Relaxed point defects in MgSc2Te4 (C2/m)

Each is one defect in a periodic cell, named by the atoms that it adds and removes. Nearby atoms may have rearranged, and its site needn't be the most stable one. Unless it was free, the lattice is the bulk crystal's, which may come from another functional.

Mg in place of one Te atom (Mg9Sc16Te31, charge +4), relaxed in r2SCAN:
56
Lattice="1.3165 8.3197 -7.0849 1.3165 -8.3197 -7.0849 -14.1253 0 0.1253" pbc="T T T"
Te -6.412 0.084 -13.141
Sc -1.254 0.029 -12.371
Te -3.064 -2.077 -11.558
Te -3.066 2.1 -11.552
Mg 1.771 -2.265 -10.555
Te 0.027 4.204 -9.751
Te -0.008 -4.224 -9.701
Te 0.059 -0.013 -9.734
Te -7.187 -1.922 -9.603
Te -7.176 2.094 -9.599
Sc -1.896 -2.084 -8.913
Sc -1.841 2.158 -8.934
Sc -8.95 -4.085 -8.787
Sc -9.023 4.195 -8.797
Sc -8.851 0.101 -8.423
Te -3.774 -4.171 -7.983
Te -3.773 0.034 -8.045
Te -3.765 4.192 -7.993
Te -10.893 -1.965 -7.912
Te -10.864 2.085 -7.811
Te -10.852 -6.171 -7.697
Te -10.855 6.337 -7.68
Mg 1.308 4.161 -7.182
Mg -5.592 -2.02 -7.145
Mg -5.609 2.085 -7.115
Mg -5.666 -6.235 -7.043
Mg 1.248 -4.162 -7.002
Mg 1.259 0.053 -7
Mg -5.691 6.266 -7.027
Te -0.616 -2.07 -6.261
Te -0.615 2.135 -6.252
Te -0.6 -6.286 -6.248
Te -7.596 -3.96 -6.151
Te -7.609 4.094 -6.152
Te -0.517 6.307 -6.193
Te -7.626 0.063 -5.913
Sc -2.549 0.021 -5.372
Sc -2.505 -4.158 -5.309
Sc -2.562 4.152 -5.325
Sc -9.284 6.095 -5.253
Sc -9.321 -5.913 -5.237
Sc -9.621 2.095 -5.086
Sc -9.596 -1.99 -5.044
Te -4.374 -2.074 -4.514
Te -4.386 2.095 -4.492
Te -11.429 -4.141 -4.365
Te -11.458 4.333 -4.359
Te -11.498 0.056 -4.299
Te -1.372 0 -2.746
Te -8.451 -2.037 -2.454
Te -8.435 2.159 -2.475
Sc -3.21 -2.074 -1.916
Sc -3.26 2.003 -1.823
Sc -10.295 0.07 -1.658
Te -5.12 -0.024 -0.877
Mg -0.084 0.087 -0.336

Sc in place of one Te atom (Mg8Sc17Te31, charge +1, atomic moments summing to 1.2 μB), relaxed in r2SCAN:
56
Lattice="1.3165 8.3197 -7.0849 1.3165 -8.3197 -7.0849 -14.1253 0 0.1253" pbc="T T T"
Sc -1.205 -0.027 -12.377
Te -3.181 -2.087 -11.599
Te -10.027 -0.002 -11.588
Te -3.149 2.044 -11.548
Sc -5.082 -0.024 -10.684
Te -0.098 -4.191 -9.698
Te -7.02 -2.069 -9.709
Te -0.111 -0.037 -9.714
Te -7.007 2.06 -9.74
Te -0.052 4.153 -9.701
Sc -8.973 -4.174 -8.904
Sc -1.97 -2.128 -8.903
Sc -8.962 0.006 -8.904
Sc -1.917 2.098 -8.851
Sc -8.956 4.187 -8.901
Sc -1.976 6.194 -8.862
Te -3.873 -0.021 -7.951
Te -10.828 2.081 -7.95
Te -10.825 -6.259 -7.903
Te -3.871 -4.194 -7.905
Te -10.825 -2.077 -7.931
Te -3.805 4.109 -7.934
Te -10.82 6.256 -7.903
Mg 1.293 -4.173 -7.176
Mg 1.299 -0.012 -7.24
Mg 1.295 4.152 -7.16
Mg -5.866 -6.361 -7.047
Mg -5.739 -2.144 -6.966
Mg -5.721 2.17 -6.99
Mg -6.469 6.975 -6.753
Te -0.643 -2.104 -6.254
Te -7.652 0.013 -6.252
Te -0.65 -6.256 -6.211
Te -7.683 -4.185 -6.228
Te -0.608 2.053 -6.213
Te -7.666 4.193 -6.235
Te -0.65 6.215 -6.213
Sc -2.516 -4.144 -5.275
Sc -9.55 2.094 -5.275
Sc -2.54 4.092 -5.299
Sc -9.621 -6.13 -5.247
Sc -9.545 -2.06 -5.237
Sc -2.501 -0.028 -5.233
Sc -9.594 6.137 -5.248
Te -11.462 -4.122 -4.456
Te -4.397 -2.097 -4.454
Te -11.468 0.008 -4.52
Te -4.403 2.039 -4.456
Te -11.467 4.134 -4.458
Te -1.409 -0.026 -2.574
Te -8.429 2.041 -2.573
Te -8.408 -2.027 -2.538
Sc -10.371 0 -1.944
Sc -3.291 2.047 -1.78
Te -5.193 -0.041 -0.815
Mg -0.035 -0.016 -0.045

Sc in place of one Te atom (Mg8Sc17Te31, charge +3), loosely relaxed in r2SCAN:
56
Lattice="1.3165 8.3197 -7.0849 1.3165 -8.3197 -7.0849 -14.1253 0 0.1253" pbc="T T T"
Te -6.388 -0.06 -13.216
Mg -10.899 -0.235 -12.676
Sc -1.254 -0.046 -12.447
Te -3.052 -2.117 -11.594
Te -3.053 2.055 -11.588
Sc 1.86 2.168 -10.643
Te 0.015 -4.188 -9.772
Te 0.08 -0.004 -9.791
Te 0.041 4.177 -9.762
Te -7.13 -2.131 -9.608
Te -7.156 2 -9.641
Sc -1.901 -2.194 -8.945
Sc -1.914 2.059 -8.926
Sc -9.004 -4.247 -8.769
Sc -8.939 4.149 -8.786
Sc -8.896 -0.088 -8.717
Te -3.772 -4.232 -8.015
Te -3.732 -0.049 -8.013
Te -3.71 4.181 -8.012
Te -10.869 -2.083 -7.877
Te -10.88 2 -7.921
Te -10.896 -6.322 -7.776
Te -10.853 6.191 -7.742
Mg -5.601 2.038 -7.18
Mg -12.773 -4.185 -7.112
Mg -5.666 -2.118 -7.091
Mg -5.682 6.208 -7.102
Mg -5.746 -6.26 -7.031
Mg 1.283 -0.079 -7.02
Mg 1.301 4.188 -7
Te -0.603 -2.149 -6.305
Te -0.576 2.065 -6.309
Te -0.557 6.292 -6.263
Te -0.543 -6.302 -6.225
Te -7.597 4.007 -6.165
Te -7.69 -4.171 -6.113
Te -7.671 -0.031 -6.12
Sc -2.554 -4.172 -5.367
Sc -9.49 -6.247 -5.255
Sc -2.481 -0.029 -5.289
Sc -2.455 4.166 -5.336
Sc -9.574 -2.057 -5.194
Sc -9.358 6.022 -5.245
Sc -9.555 2.02 -5.083
Te -4.351 2.073 -4.562
Te -4.361 -2.114 -4.5
Te -11.499 -4.266 -4.382
Te -11.472 -0.033 -4.369
Te -11.409 4.164 -4.375
Te -1.302 -0.002 -2.689
Te -8.44 -2.113 -2.544
Te -8.428 2.025 -2.499
Sc -3.171 2.019 -1.982
Sc -3.182 -1.948 -1.852
Sc -10.338 -0.047 -1.7
Te -5.116 0.017 -0.922

Sc in place of one Te atom (Mg8Sc17Te31, charge +5), loosely relaxed in r2SCAN:
56
Lattice="1.3165 8.3197 -7.0849 1.3165 -8.3197 -7.0849 -14.1253 0 0.1253" pbc="T T T"
Te -6.416 0.089 -13.122
Sc -1.278 0.002 -12.401
Te -3.07 -2.108 -11.565
Te -3.06 2.085 -11.556
Sc 1.731 -2.28 -10.546
Te 0.075 -0.041 -9.76
Te 0.034 4.176 -9.762
Te -0.008 -4.272 -9.727
Te -7.183 -1.92 -9.591
Te -7.169 2.106 -9.576
Sc -1.935 -2.104 -8.909
Sc -1.871 2.176 -8.934
Sc -8.935 -4.089 -8.765
Sc -9.022 4.198 -8.768
Sc -8.831 0.116 -8.418
Te -3.752 0.02 -8.054
Te -3.755 -4.205 -7.999
Te -3.795 4.182 -8.025
Te -10.89 -1.971 -7.902
Te -10.869 2.07 -7.795
Te -10.841 -6.154 -7.678
Te -10.875 6.339 -7.649
Mg -5.579 -2.056 -7.162
Mg 1.326 4.135 -7.202
Mg -5.635 2.063 -7.088
Mg -5.683 -6.251 -7.04
Mg 1.269 0.051 -6.952
Mg -5.738 6.25 -7.001
Mg 1.267 -4.188 -6.943
Te -0.595 -6.324 -6.267
Te -0.608 -2.09 -6.289
Te -0.623 2.117 -6.277
Te -0.543 6.269 -6.194
Te -7.596 -3.952 -6.133
Te -7.633 4.089 -6.118
Te -7.631 0.05 -5.901
Sc -2.537 -0.002 -5.375
Sc -2.606 4.113 -5.376
Sc -2.495 -4.182 -5.318
Sc -9.316 -5.907 -5.212
Sc -9.283 6.115 -5.239
Sc -9.618 2.064 -5.081
Sc -9.592 -1.994 -5.001
Te -4.37 -2.098 -4.54
Te -4.389 2.061 -4.488
Te -11.43 -4.142 -4.337
Te -11.508 0.048 -4.274
Te -11.475 4.35 -4.341
Te -1.373 -0.031 -2.746
Te -8.438 2.155 -2.47
Te -8.453 -2.038 -2.432
Sc -3.22 -2.106 -1.954
Sc -3.293 1.928 -1.809
Sc -10.294 0.068 -1.64
Te -5.139 -0.076 -0.893
Mg -0.04 0.119 -0.366

Sc in place of one Te atom (Mg8Sc17Te31, charge -1, atomic moments summing to 1.2 μB), loosely relaxed in r2SCAN:
56
Lattice="1.3165 8.3197 -7.0849 1.3165 -8.3197 -7.0849 -14.1253 0 0.1253" pbc="T T T"
Sc -1.247 0.001 -12.347
Te -3.168 -2.094 -11.565
Te -3.17 2.086 -11.558
Te -10.009 -0.001 -11.549
Sc -5.066 -0.004 -10.672
Te -0.062 -4.167 -9.682
Te -6.965 -2.088 -9.693
Te -0.096 0 -9.706
Te -6.966 2.085 -9.691
Te -0.066 4.17 -9.684
Sc -8.947 -4.144 -8.882
Sc -1.948 -2.104 -8.865
Sc -8.873 -0.001 -8.885
Sc -1.94 2.102 -8.855
Sc -8.936 4.146 -8.883
Te -10.782 -6.262 -7.861
Te -3.823 -4.15 -7.902
Te -10.803 -2.062 -7.892
Te -3.874 0 -7.939
Te -10.802 2.068 -7.896
Te -3.816 4.14 -7.903
Te -10.785 6.262 -7.862
Mg 1.33 -4.162 -7.157
Mg 1.322 -0.004 -7.221
Mg 1.324 4.162 -7.157
Mg -5.714 -2.17 -6.964
Mg -5.713 2.172 -6.962
Mg -6.247 -6.726 -6.838
Mg -6.275 6.759 -6.82
Te -0.635 -6.25 -6.212
Te -7.653 -4.185 -6.209
Te -0.603 -2.087 -6.234
Te -7.609 -0.001 -6.208
Te -0.599 2.076 -6.231
Te -7.651 4.184 -6.196
Te -0.637 6.246 -6.212
Sc -2.508 -4.141 -5.283
Sc -2.512 4.135 -5.274
Sc -9.58 -6.133 -5.199
Sc -9.531 -2.077 -5.209
Sc -2.472 -0.004 -5.235
Sc -9.533 2.072 -5.221
Sc -9.584 6.13 -5.204
Te -11.45 -0.003 -4.482
Te -11.454 -4.139 -4.432
Te -4.37 -2.072 -4.449
Te -4.371 2.063 -4.447
Te -11.456 4.132 -4.434
Te -1.41 0 -2.556
Te -8.386 -2.055 -2.521
Te -8.395 2.058 -2.526
Sc -10.325 -0.002 -1.914
Sc -3.294 -2.101 -1.757
Sc -3.29 2.1 -1.761
Te -5.205 -0.001 -0.797
Mg -0.008 -0.002 -0.025

Sc in place of one Te atom (Mg8Sc17Te31, charge -3), loosely relaxed in r2SCAN:
56
Lattice="1.3165 8.3197 -7.0849 1.3165 -8.3197 -7.0849 -14.1253 0 0.1253" pbc="T T T"
Sc -1.278 0.005 -12.317
Te -3.176 -2.103 -11.558
Te -9.99 -0.002 -11.565
Te -3.187 2.104 -11.563
Sc -5.081 -0.002 -10.692
Te -0.062 -4.167 -9.671
Te -6.939 -2.097 -9.693
Te -0.11 0.006 -9.695
Te -6.938 2.093 -9.689
Te -0.071 4.172 -9.672
Sc -8.928 -4.112 -8.895
Sc -1.972 -2.096 -8.862
Sc -8.84 0.002 -8.915
Sc -1.979 2.103 -8.86
Sc -8.923 4.106 -8.887
Sc -1.977 -6.221 -8.837
Te -10.773 -6.256 -7.861
Te -3.824 -4.152 -7.905
Te -10.803 -2.049 -7.903
Te -3.878 0 -7.937
Te -10.809 2.046 -7.898
Te -3.835 4.159 -7.894
Te -10.775 6.252 -7.861
Mg 1.306 -0.002 -7.224
Mg 1.33 4.162 -7.152
Mg -12.791 -4.16 -7.022
Mg -5.699 -2.171 -6.964
Mg -5.702 2.165 -6.96
Mg -6.319 -6.768 -6.793
Mg -6.276 6.726 -6.801
Te -0.631 -6.251 -6.207
Te -7.652 -4.161 -6.221
Te -0.597 -2.096 -6.237
Te -7.605 -0.003 -6.218
Te -0.602 2.097 -6.244
Te -7.653 4.157 -6.202
Te -0.631 6.261 -6.208
Sc -2.526 -4.162 -5.269
Sc -2.467 -0.001 -5.272
Sc -2.518 4.165 -5.26
Sc -9.538 -6.142 -5.202
Sc -9.529 -2.08 -5.221
Sc -9.53 2.068 -5.222
Sc -9.542 6.134 -5.207
Te -11.465 -0.006 -4.494
Te -11.439 -4.152 -4.43
Te -4.37 -2.061 -4.446
Te -4.367 2.063 -4.447
Te -11.441 4.142 -4.436
Te -1.406 0.003 -2.559
Te -8.391 -2.057 -2.52
Te -8.393 2.058 -2.519
Sc -10.333 -0.002 -1.932
Sc -3.3 -2.089 -1.747
Te -5.219 0.003 -0.782
Mg -0.002 0.003 -0.034

Sc in place of one Te atom (Mg8Sc17Te31, charge +2, atomic moments summing to 0.6 μB), relaxed in r2SCAN:
56
Lattice="1.3165 8.3197 -7.0849 1.3165 -8.3197 -7.0849 -14.1253 0 0.1253" pbc="T T T"
Te -6.393 -0.046 -13.219
Mg -10.893 -0.244 -12.684
Sc -1.217 -0.023 -12.426
Te -3.048 -2.107 -11.609
Te -3.048 2.058 -11.578
Sc 1.865 2.163 -10.645
Te 0.007 -4.192 -9.771
Te 0.082 -0.015 -9.771
Te 0.045 4.188 -9.753
Te -7.14 -2.122 -9.608
Te -7.161 1.996 -9.648
Sc -1.896 -2.177 -8.959
Sc -1.881 2.063 -8.926
Sc -9.006 -4.251 -8.775
Sc -8.964 4.133 -8.8
Sc -8.911 -0.079 -8.704
Te -3.773 -4.22 -8.006
Te -3.73 -0.04 -8.013
Te -3.704 4.173 -8.012
Te -10.868 -2.085 -7.877
Te -10.904 2.001 -7.902
Te -10.903 -6.321 -7.79
Te -10.857 6.192 -7.745
Mg 1.347 -4.182 -7.242
Mg -5.605 2.036 -7.177
Mg -5.666 -2.118 -7.092
Mg -5.681 6.207 -7.103
Mg -5.731 -6.263 -7.041
Mg 1.283 -0.083 -7.018
Mg 1.294 4.186 -7.004
Te -0.602 -2.146 -6.306
Te -0.575 2.063 -6.296
Te -0.548 6.293 -6.258
Te -0.535 -6.295 -6.243
Te -7.597 4.015 -6.174
Te -7.692 -4.184 -6.119
Te -7.663 -0.04 -6.118
Sc -2.533 -4.186 -5.353
Sc -9.512 -6.251 -5.257
Sc -2.484 -0.032 -5.285
Sc -2.457 4.173 -5.333
Sc -9.352 6.029 -5.254
Sc -9.58 -2.074 -5.179
Sc -9.56 2.021 -5.117
Te -4.348 2.076 -4.56
Te -4.361 -2.116 -4.505
Te -11.506 -4.262 -4.396
Te -11.472 -0.036 -4.367
Te -11.405 4.169 -4.382
Te -1.308 0 -2.684
Te -8.441 -2.123 -2.531
Te -8.429 2.025 -2.505
Sc -3.185 2.017 -1.955
Sc -3.181 -1.957 -1.853
Sc -10.334 -0.048 -1.708
Te -5.118 0.002 -0.909

Sc in place of one Te atom (Mg8Sc17Te31, charge +4, atomic moments summing to 0.6 μB), loosely relaxed in r2SCAN:
56
Lattice="1.3165 8.3197 -7.0849 1.3165 -8.3197 -7.0849 -14.1253 0 0.1253" pbc="T T T"
Te -6.398 -0.075 -13.138
Sc -1.21 -0.013 -12.382
Te -3.028 -2.109 -11.58
Te -3.04 2.073 -11.561
Sc 1.781 2.253 -10.558
Te 0.042 -4.21 -9.768
Te 0.108 0.002 -9.745
Te 0.014 4.249 -9.728
Te -7.15 -2.093 -9.588
Te -7.188 1.917 -9.611
Sc -1.843 -2.183 -8.957
Sc -1.882 2.078 -8.914
Sc -8.984 -4.205 -8.783
Sc -8.962 4.082 -8.801
Sc -8.824 -0.111 -8.402
Te -3.732 -0.041 -8.064
Te -3.767 -4.201 -8.021
Te -3.733 4.154 -8.008
Te -10.892 1.964 -7.871
Te -10.838 -2.084 -7.807
Te -10.855 -6.338 -7.691
Te -10.831 6.168 -7.684
Mg -5.585 2.011 -7.163
Mg -12.779 -4.142 -7.095
Mg -5.609 -2.089 -7.107
Mg -5.703 -6.278 -7.007
Mg 1.29 -0.081 -6.965
Mg -5.663 6.212 -7.046
Mg -12.831 4.157 -6.83
Te -0.604 -2.14 -6.282
Te -0.585 2.062 -6.282
Te -0.564 6.29 -6.277
Te -0.517 -6.291 -6.225
Te -7.569 3.958 -6.168
Te -7.605 -4.103 -6.129
Te -7.59 -0.055 -5.904
Sc -2.564 -4.159 -5.369
Sc -2.523 -0.028 -5.387
Sc -9.279 -6.112 -5.261
Sc -2.475 4.155 -5.326
Sc -9.278 5.907 -5.237
Sc -9.595 -2.091 -5.075
Sc -9.563 1.991 -5.038
Te -4.364 -2.101 -4.506
Te -4.35 2.068 -4.547
Te -11.47 -4.346 -4.377
Te -11.479 -0.059 -4.29
Te -11.395 4.142 -4.349
Te -1.37 0.002 -2.753
Te -8.416 -2.166 -2.464
Te -8.417 2.035 -2.446
Sc -3.221 2.069 -1.937
Sc -3.282 -1.974 -1.818
Sc -10.265 -0.073 -1.668
Te -5.125 0.022 -0.882
Mg -0.036 -0.112 -0.375

Sc in place of one Te atom (Mg8Sc17Te31, charge -2, atomic moments summing to 0.6 μB), relaxed in r2SCAN:
56
Lattice="1.3165 8.3197 -7.0849 1.3165 -8.3197 -7.0849 -14.1253 0 0.1253" pbc="T T T"
Sc -1.249 -0.001 -12.333
Te -3.168 -2.093 -11.566
Te -10.003 -0.002 -11.559
Te -3.164 2.089 -11.557
Sc -5.078 -0.002 -10.687
Te -0.064 -4.173 -9.671
Te -6.954 -2.087 -9.687
Te -0.109 -0.001 -9.698
Te -6.949 2.091 -9.69
Te -0.066 4.168 -9.673
Sc -8.938 -4.131 -8.893
Sc -1.967 -2.105 -8.865
Sc -8.862 0.005 -8.901
Sc -8.934 4.125 -8.887
Sc -1.963 2.103 -8.85
Te -10.78 -6.259 -7.862
Te -3.828 -4.159 -7.897
Te -10.8 -2.057 -7.897
Te -3.873 -0.004 -7.939
Te -10.809 2.056 -7.901
Te -3.823 4.152 -7.901
Te -10.779 6.261 -7.863
Mg 1.313 -0.004 -7.225
Mg 1.329 4.161 -7.154
Mg -12.791 -4.16 -7.028
Mg -5.709 -2.168 -6.966
Mg -5.705 2.165 -6.966
Mg -6.26 -6.725 -6.816
Mg -6.303 6.76 -6.791
Te -0.633 -6.251 -6.208
Te -7.661 -4.169 -6.215
Te -0.597 -2.092 -6.238
Te -7.609 0 -6.212
Te -0.593 2.087 -6.23
Te -7.655 4.16 -6.204
Te -0.633 6.247 -6.211
Sc -2.51 -4.148 -5.274
Sc -2.472 -0.005 -5.269
Sc -2.517 4.144 -5.265
Sc -9.564 -6.136 -5.2
Sc -9.533 -2.078 -5.206
Sc -9.538 2.079 -5.218
Sc -9.554 6.136 -5.207
Te -11.458 -0.004 -4.49
Te -11.449 -4.143 -4.431
Te -4.37 -2.072 -4.449
Te -4.369 2.063 -4.446
Te -11.448 4.141 -4.44
Te -1.411 -0.001 -2.561
Te -8.39 -2.054 -2.513
Te -8.391 2.056 -2.522
Sc -10.33 0.001 -1.925
Sc -3.291 -2.099 -1.76
Sc -3.287 2.094 -1.76
Te -5.208 -0.005 -0.785
Mg -0.004 -0.004 -0.034

Sc in place of one Mg atom (Mg7Sc17Te32, charge +1), loosely relaxed in r2SCAN:
56
Lattice="1.3165 8.3197 -7.0849 1.3165 -8.3197 -7.0849 -14.1253 0 0.1253" pbc="T T T"
Te -6.385 0.004 -13.232
Sc -8.269 -2.084 -12.272
Sc -1.209 0.001 -12.309
Sc -8.268 2.088 -12.269
Te -3.064 -2.085 -11.53
Te -3.067 2.082 -11.531
Te -10.152 -0.001 -11.449
Te -0.028 -4.154 -9.664
Te -0.035 0.004 -9.668
Te -0.028 4.158 -9.666
Te -7.103 -2.06 -9.624
Te -7.1 2.07 -9.622
Sc -1.909 -2.076 -8.873
Sc -1.91 2.08 -8.874
Sc -8.956 -4.132 -8.83
Sc -8.957 0.003 -8.77
Sc -8.956 4.135 -8.828
Te -10.894 -6.246 -7.854
Te -3.792 -4.164 -7.892
Te -3.823 0.001 -7.918
Te -3.794 4.165 -7.891
Te -10.894 6.248 -7.855
Te -10.864 -2.076 -7.849
Te -10.863 2.078 -7.849
Mg 1.315 4.117 -7.088
Mg -5.742 -6.241 -7.029
Mg -12.807 -4.113 -6.961
Mg -5.743 -2.082 -7.028
Mg -12.803 0.002 -6.96
Mg -5.743 2.083 -7.022
Mg -5.747 6.249 -7.023
Te -0.586 -6.245 -6.196
Te -7.692 -4.163 -6.16
Te -0.621 -2.076 -6.201
Te -0.621 2.077 -6.202
Te -7.692 4.167 -6.159
Te -0.588 6.247 -6.197
Te -7.663 0.001 -6.134
Sc -2.531 0 -5.279
Sc -2.53 -4.134 -5.222
Sc -9.575 -2.077 -5.179
Sc -9.575 2.078 -5.18
Sc -2.529 4.136 -5.222
Te -11.453 -4.156 -4.385
Te -4.387 -2.07 -4.43
Te -11.447 0 -4.38
Te -4.384 2.066 -4.427
Te -11.451 4.154 -4.389
Te -1.33 0.002 -2.602
Te -8.424 -2.081 -2.52
Te -8.423 2.086 -2.521
Sc -3.217 -2.085 -1.781
Sc -3.213 2.086 -1.779
Sc -10.276 0.002 -1.74
Te -5.099 0.001 -0.819
Sc -14.116 0.002 0.122

One Mg vacancy (Mg15Sc32Te64, charge -2), relaxed in r2SCAN:
111
Lattice="0 -16.6394 0 -2.6331 -8.3197 14.1698 -12.8088 -8.3197 -6.9596" pbc="T T T"
Sc -9.584 -18.731 -5.176
Sc -9.584 -14.549 -5.176
Sc -9.634 -10.361 -5.184
Sc -9.634 -6.279 -5.184
Te -11.459 -20.795 -4.361
Te -11.452 -16.641 -4.369
Te -11.459 -12.486 -4.36
Te -11.452 -8.321 -4.358
Te -8.402 -22.867 -2.522
Te -8.419 -18.711 -2.512
Te -8.42 -14.566 -2.512
Te -8.401 -10.408 -2.521
Sc -10.277 -8.319 -1.768
Sc -10.282 -20.809 -1.721
Sc -10.296 -16.639 -1.717
Sc -10.281 -12.469 -1.721
Te -5.126 -16.639 -0.822
Te -5.135 -12.476 -0.835
Te -5.121 -8.32 -0.822
Te -5.135 -4.163 -0.835
Te -12.184 -27.041 -0.741
Te -12.184 -22.875 -0.742
Te -12.187 -18.719 -0.744
Te -12.188 -14.558 -0.745
Mg -0.002 -12.58 0.003
Mg -0.001 -8.319 0.002
Mg -0.002 -4.058 0.003
Mg -14.122 -24.959 0.121
Mg -7.043 -18.72 0.064
Mg -7.043 -14.56 0.064
Mg -7.056 -10.407 0.052
Mg -7.056 -6.233 0.052
Te -8.992 -20.792 0.949
Te -8.994 -16.641 0.939
Te -1.962 -14.542 0.882
Te -8.992 -12.49 0.949
Te -1.922 -10.407 0.871
Te -8.987 -8.321 0.94
Te -1.923 -6.236 0.87
Te -1.963 -2.101 0.882
Sc -3.827 -20.762 1.816
Sc -3.759 -16.64 1.806
Sc -3.826 -12.519 1.816
Sc -3.826 -8.321 1.837
Sc -10.884 -22.881 1.92
Sc -10.896 -18.718 1.929
Sc -10.896 -14.563 1.929
Sc -10.883 -10.4 1.92
Te -5.705 -18.699 2.641
Te -5.704 -14.584 2.64
Te -5.701 -10.399 2.632
Te -5.702 -6.244 2.632
Te -12.771 -24.962 2.708
Te -12.765 -20.804 2.707
Te -12.775 -16.641 2.704
Te -12.765 -12.479 2.706
Te -2.679 -20.801 4.506
Te -2.669 -16.638 4.509
Te -2.679 -12.475 4.507
Te -2.674 -8.318 4.505
Te -9.743 -27.035 4.581
Te -9.743 -22.879 4.581
Te -9.741 -18.696 4.573
Te -9.742 -14.579 4.573
Sc -4.561 -22.88 5.293
Sc -4.548 -18.716 5.283
Sc -4.548 -14.562 5.283
Sc -4.561 -10.398 5.293
Sc -11.618 -24.959 5.376
Sc -11.619 -20.76 5.397
Sc -11.687 -16.639 5.407
Sc -11.619 -12.517 5.397
Te -13.482 -31.178 6.332
Te -13.522 -27.043 6.343
Te -6.457 -24.958 6.273
Te -13.522 -22.872 6.343
Te -6.452 -20.789 6.264
Te -13.482 -18.738 6.331
Te -6.451 -16.638 6.273
Te -6.452 -12.488 6.264
Mg -8.401 -18.72 7.149
Mg -8.401 -14.559 7.149
Mg -1.317 -12.48 7.086
Mg -1.321 -8.321 7.092
Mg -1.318 -4.16 7.086
Mg -8.388 -27.046 7.161
Mg -8.389 -22.872 7.161
Te -10.31 -29.117 8.049
Te -10.323 -24.96 8.035
Te -10.309 -20.804 8.048
Te -3.257 -18.721 7.957
Te -10.318 -16.64 8.034
Te -3.256 -14.56 7.957
Te -3.26 -10.405 7.954
Te -3.26 -6.239 7.954
Sc -5.162 -20.811 8.934
Sc -5.148 -16.64 8.93
Sc -5.162 -12.471 8.934
Sc -5.167 -24.961 8.981
Te -7.042 -22.871 9.734
Te -7.025 -18.714 9.726
Te -7.025 -14.569 9.726
Te -7.042 -10.413 9.734
Te -3.992 -24.959 11.571
Te -3.985 -20.793 11.573
Te -3.991 -16.638 11.582
Te -3.984 -12.484 11.574
Sc -5.81 -22.918 12.397
Sc -5.859 -18.73 12.388
Sc -5.86 -14.548 12.389
Sc -5.81 -10.362 12.396
